Relaxed structures: P63mc BeO(10-10) on I4/m Ga2Te5(121)

6 cells of BeO(10-10) on 1 of Ga2Te5(121), with [2-423] along [1-11]; the film is strained by +3.0% and −4.3% in the plane and +0.5% along its normal. The learned potential PET-MAD placed the film on the substrate, for up to three pairs of terminations. DFT then relaxed up to 6 Å on each side of the interface, with the rest of the substrate held and the rest of the film rigid, and the same atoms of each slab alone.

The interface (84 Be, 14 Ga, 84 O and 35 Te atoms), relaxed in r2SCAN+rVV10:
217
Lattice="6.6256 0 0 1.2965 10.4716 0 0 0 50.4" pbc="T T F"
Te 4.111 6.015 6.632
Te 2.813 0.033 7.061
Te 1.374 3.421 7.197
Ga 6.493 5.465 7.341
Te 5.681 1.814 7.384
Te 7.562 7.822 7.721
Ga 4.904 8.168 7.876
Ga 2.094 0.232 9.532
Te 6.044 0.561 9.852
Te 5.899 4.985 10.29
Te 1.779 6.803 10.449
Te 4.268 8.408 10.492
Te 2.836 2.398 10.877
Ga 6.865 2.735 11.198
Ga 5.089 5.203 12.786
Te 2.478 5.513 13.088
Te 2.351 9.957 13.452
Te 3.553 1.201 13.581
Te 6.051 2.916 13.71
Te 5.924 7.36 14.073
Ga 3.313 7.67 14.375
Ga 1.536 10.138 15.964
Te 5.551 10.449 16.265
Te 4.128 4.421 16.629
Te 6.626 6.136 16.758
Te 2.498 7.851 16.887
Te 1.075 1.824 17.25
Ga 5.089 2.135 17.552
Ga 3.313 4.602 19.141
Te 0.701 4.913 19.443
Te 7.2 9.357 19.806
Te 1.776 0.6 19.935
Te 4.274 2.316 20.064
Te 4.148 6.76 20.428
Ga 1.536 7.07 20.73
Ga 6.321 9.518 22.28
Te 3.738 9.862 22.623
Te 2.288 3.899 22.999
Te 4.799 5.561 23.076
Te 7.308 7.284 23.21
Te 5.872 1.238 23.55
Ga 3.199 1.591 23.888
Ga 1.641 4.191 25.601
Te 5.604 4.381 25.897
Te 6.455 0.077 26.009
Te 2.551 1.85 26.372
Te 5.404 8.988 26.374
Te 2.426 6.519 26.534
Ga 6.421 6.63 26.919
O 6.134 6.463 28.922
Be 2.384 5.887 29.046
O 2.102 9.906 29.015
O 5.452 1.192 29.058
O 3.465 2.94 29.08
O 1.462 4.65 29.063
O 4.096 8.152 29.084
Be 5.015 9.37 29.097
Be 1.712 0.636 29.198
Be 6.339 2.382 29.247
Be 4.351 4.127 29.241
Be 7.027 7.681 29.319
O 3.129 0.274 29.744
Be 4.097 1.621 29.694
Be 2.112 3.374 29.72
Be 6.78 5.087 29.726
O 3.796 5.522 29.747
Be 4.72 6.876 29.708
Be 2.76 8.614 29.712
Be 7.391 10.368 29.705
O 1.14 2.022 29.765
O 5.779 3.784 29.768
O 1.788 7.26 29.8
O 6.414 9.023 29.798
O 6.436 0.291 31.347
O 7.07 5.535 31.326
O 5.101 7.261 31.323
O 3.095 9.021 31.346
Be 0.788 1.596 31.375
O 4.441 2.035 31.351
Be 5.411 3.342 31.384
O 2.446 3.785 31.354
Be 3.418 5.096 31.358
Be 1.448 6.834 31.374
Be 6.06 8.598 31.382
Be 4.079 10.325 31.353
Be 5.102 0.749 32.113
O 2.13 1.158 32.129
Be 3.11 2.493 32.113
O 6.76 2.906 32.132
Be 1.118 4.238 32.112
O 4.765 4.651 32.13
Be 5.747 5.981 32.115
O 2.781 6.394 32.135
Be 3.76 7.732 32.106
O 7.406 8.139 32.137
Be 1.767 9.476 32.115
O 5.412 9.887 32.136
Be 1.785 0.74 33.685
O 5.437 1.16 33.671
Be 6.418 2.485 33.685
O 3.445 2.905 33.671
Be 4.426 4.231 33.685
O 1.452 4.65 33.671
Be 2.433 5.976 33.685
O 6.085 6.395 33.671
Be 7.066 7.721 33.685
O 4.093 8.141 33.671
Be 5.074 9.466 33.685
O 2.1 9.886 33.671
O 3.12 0.287 34.477
Be 4.102 1.612 34.463
O 1.127 2.032 34.477
Be 2.109 3.357 34.463
O 5.76 3.778 34.477
Be 6.742 5.103 34.463
O 3.768 5.523 34.477
Be 4.75 6.848 34.463
O 1.776 7.268 34.477
Be 2.758 8.593 34.463
O 6.409 9.014 34.477
Be 7.391 10.338 34.463
O 6.433 0.287 36.011
Be 0.789 1.613 36.025
O 4.441 2.032 36.011
Be 5.422 3.358 36.025
O 2.448 3.777 36.011
Be 3.429 5.103 36.025
O 7.081 5.523 36.011
Be 1.437 6.848 36.025
O 5.089 7.268 36.011
Be 6.07 8.594 36.025
O 3.097 9.013 36.011
Be 4.078 10.339 36.025
Be 5.098 0.74 36.803
O 2.123 1.16 36.818
Be 3.106 2.485 36.803
O 6.757 2.905 36.818
Be 1.113 4.23 36.803
O 4.764 4.65 36.818
Be 5.746 5.975 36.803
O 2.772 6.396 36.818
Be 3.754 7.721 36.803
O 7.405 8.141 36.818
Be 1.761 9.466 36.803
O 5.412 9.886 36.818
Be 1.785 0.74 38.365
O 5.437 1.16 38.351
Be 6.418 2.485 38.365
O 3.445 2.905 38.351
Be 4.426 4.231 38.365
O 1.452 4.65 38.351
Be 2.433 5.976 38.365
O 6.085 6.395 38.351
Be 7.066 7.721 38.365
O 4.093 8.141 38.351
Be 5.074 9.466 38.365
O 2.1 9.886 38.351
Be 4.102 1.612 39.144
Be 2.109 3.357 39.144
Be 6.742 5.103 39.144
Be 4.75 6.848 39.144
Be 2.758 8.593 39.144
Be 7.391 10.338 39.144
O 3.12 0.287 39.158
O 1.127 2.032 39.158
O 5.76 3.778 39.158
O 3.768 5.523 39.158
O 1.776 7.268 39.158
O 6.409 9.014 39.158
O 6.439 0.288 40.691
Be 0.794 1.622 40.713
O 4.447 2.033 40.691
Be 5.427 3.367 40.713
O 2.454 3.778 40.691
Be 3.435 5.113 40.713
O 7.088 5.524 40.691
Be 1.442 6.858 40.713
O 5.095 7.269 40.691
Be 6.075 8.603 40.713
O 3.103 9.014 40.691
Be 4.083 10.348 40.713
Be 5.092 0.727 41.435
Be 3.1 2.472 41.435
Be 1.108 4.218 41.435
Be 5.741 5.963 41.435
Be 3.748 7.708 41.435
Be 1.756 9.453 41.435
O 2.126 1.167 41.484
O 6.759 2.912 41.484
O 4.767 4.657 41.484
O 2.774 6.403 41.484
O 7.407 8.148 41.484
O 5.415 9.893 41.484
Be 1.787 0.758 43.135
O 5.452 1.156 43.05
Be 6.42 2.504 43.135
O 3.459 2.902 43.05
Be 4.428 4.249 43.135
O 1.467 4.647 43.05
Be 2.435 5.994 43.135
O 6.1 6.392 43.05
Be 7.068 7.739 43.135
O 4.108 8.137 43.05
Be 5.076 9.485 43.135
O 2.115 9.883 43.05
Be 4.016 1.499 43.547
Be 2.024 3.244 43.547
Be 6.657 4.989 43.547
Be 4.664 6.734 43.547
Be 2.672 8.48 43.547
Be 7.305 10.225 43.547
O 3.135 0.312 43.79
O 1.142 2.057 43.79
O 5.776 3.802 43.79
O 3.783 5.548 43.79
O 1.791 7.293 43.79
O 6.424 9.038 43.79

The strained slab of P63mc BeO(10-10) alone (84 Be and 84 O atoms), relaxed in r2SCAN+rVV10:
168
Lattice="6.6256 0 0 1.2965 10.4716 0 0 0 28" pbc="T T F"
O 5.437 1.176 6.615
O 3.445 2.921 6.615
O 1.452 4.666 6.615
O 6.085 6.412 6.615
O 4.093 8.157 6.615
O 2.1 9.902 6.615
Be 1.683 0.617 6.847
Be 6.316 2.362 6.847
Be 4.324 4.108 6.847
Be 2.331 5.853 6.847
Be 6.964 7.598 6.847
Be 4.972 9.344 6.847
O 3.117 0.273 7.348
Be 4.088 1.621 7.263
O 1.125 2.018 7.348
Be 2.096 3.366 7.263
O 5.758 3.763 7.348
Be 6.729 5.112 7.262
O 3.765 5.509 7.348
Be 4.736 6.857 7.262
O 1.773 7.254 7.348
Be 2.744 8.602 7.263
O 6.406 8.999 7.348
Be 7.377 10.347 7.263
O 6.421 0.286 8.926
O 4.429 2.031 8.926
O 2.437 3.776 8.926
O 7.07 5.522 8.926
O 5.077 7.267 8.926
O 3.085 9.012 8.926
Be 0.77 1.593 8.968
Be 5.404 3.338 8.968
Be 3.411 5.084 8.968
Be 1.419 6.829 8.968
Be 6.052 8.574 8.968
Be 4.059 10.319 8.968
Be 5.092 0.744 9.695
O 2.115 1.153 9.718
Be 3.099 2.489 9.695
O 6.748 2.898 9.718
Be 1.107 4.234 9.695
O 4.756 4.643 9.718
Be 5.74 5.98 9.695
O 2.763 6.388 9.718
Be 3.747 7.725 9.695
O 7.396 8.134 9.718
Be 1.755 9.47 9.695
O 5.404 9.879 9.718
Be 1.772 0.733 11.27
O 5.423 1.152 11.256
Be 6.405 2.478 11.27
O 3.431 2.898 11.256
Be 4.412 4.223 11.27
O 1.439 4.643 11.256
Be 2.42 5.969 11.27
O 6.072 6.388 11.256
Be 7.053 7.714 11.27
O 4.079 8.133 11.256
Be 5.06 9.459 11.27
O 2.087 9.879 11.256
Be 4.088 1.605 12.049
Be 2.096 3.35 12.049
Be 6.729 5.095 12.049
Be 4.737 6.841 12.049
Be 2.744 8.586 12.049
Be 7.377 10.331 12.049
O 3.106 0.28 12.063
O 1.114 2.025 12.063
O 5.747 3.771 12.063
O 3.755 5.516 12.063
O 1.762 7.261 12.063
O 6.395 9.006 12.063
O 6.42 0.28 13.597
Be 0.775 1.605 13.61
O 4.427 2.025 13.597
Be 5.408 3.351 13.61
O 2.435 3.77 13.597
Be 3.416 5.096 13.61
O 7.068 5.516 13.597
Be 1.423 6.841 13.61
O 5.076 7.261 13.597
Be 6.057 8.586 13.61
O 3.083 9.006 13.597
Be 4.064 10.332 13.61
Be 5.085 0.732 14.389
O 2.11 1.153 14.403
Be 3.092 2.478 14.389
O 6.743 2.898 14.403
Be 1.1 4.223 14.389
O 4.751 4.643 14.403
Be 5.733 5.968 14.389
O 2.758 6.388 14.403
Be 3.74 7.713 14.389
O 7.391 8.134 14.403
Be 1.748 9.459 14.389
O 5.399 9.879 14.403
O 5.423 1.152 15.937
O 3.431 2.898 15.937
O 1.439 4.643 15.937
O 6.072 6.388 15.937
O 4.079 8.133 15.937
O 2.087 9.879 15.937
Be 1.772 0.733 15.951
Be 6.405 2.478 15.951
Be 4.412 4.223 15.951
Be 2.42 5.969 15.951
Be 7.053 7.714 15.951
Be 5.06 9.459 15.951
O 3.106 0.28 16.744
Be 4.088 1.605 16.729
O 1.114 2.025 16.744
Be 2.096 3.35 16.729
O 5.747 3.771 16.744
Be 6.729 5.095 16.729
O 3.755 5.516 16.744
Be 4.737 6.841 16.729
O 1.762 7.261 16.744
Be 2.744 8.586 16.729
O 6.395 9.006 16.744
Be 7.377 10.331 16.729
O 6.426 0.281 18.276
Be 0.781 1.615 18.299
O 4.433 2.026 18.276
Be 5.414 3.36 18.299
O 2.441 3.771 18.276
Be 3.421 5.105 18.299
O 7.074 5.517 18.276
Be 1.429 6.851 18.299
O 5.082 7.262 18.276
Be 6.062 8.596 18.299
O 3.089 9.007 18.276
Be 4.069 10.341 18.299
Be 5.079 0.72 19.021
Be 3.087 2.465 19.021
Be 1.094 4.21 19.021
Be 5.727 5.956 19.021
Be 3.735 7.701 19.021
Be 1.742 9.446 19.021
O 2.113 1.16 19.069
O 6.746 2.905 19.069
O 4.753 4.65 19.069
O 2.761 6.396 19.069
O 7.394 8.141 19.069
O 5.402 9.886 19.069
O 5.439 1.149 20.636
O 3.446 2.894 20.636
O 1.454 4.64 20.636
O 6.087 6.385 20.636
O 4.094 8.13 20.636
O 2.102 9.876 20.636
Be 1.774 0.751 20.72
Be 6.407 2.496 20.72
Be 4.414 4.242 20.72
Be 2.422 5.987 20.72
Be 7.055 7.732 20.72
Be 5.062 9.477 20.72
Be 4.003 1.492 21.132
Be 2.01 3.237 21.132
Be 6.643 4.982 21.132
Be 4.651 6.727 21.132
Be 2.658 8.473 21.132
Be 7.292 10.218 21.132
O 3.122 0.304 21.376
O 1.129 2.05 21.376
O 5.762 3.795 21.376
O 3.77 5.54 21.376
O 1.777 7.285 21.376
O 6.41 9.031 21.376
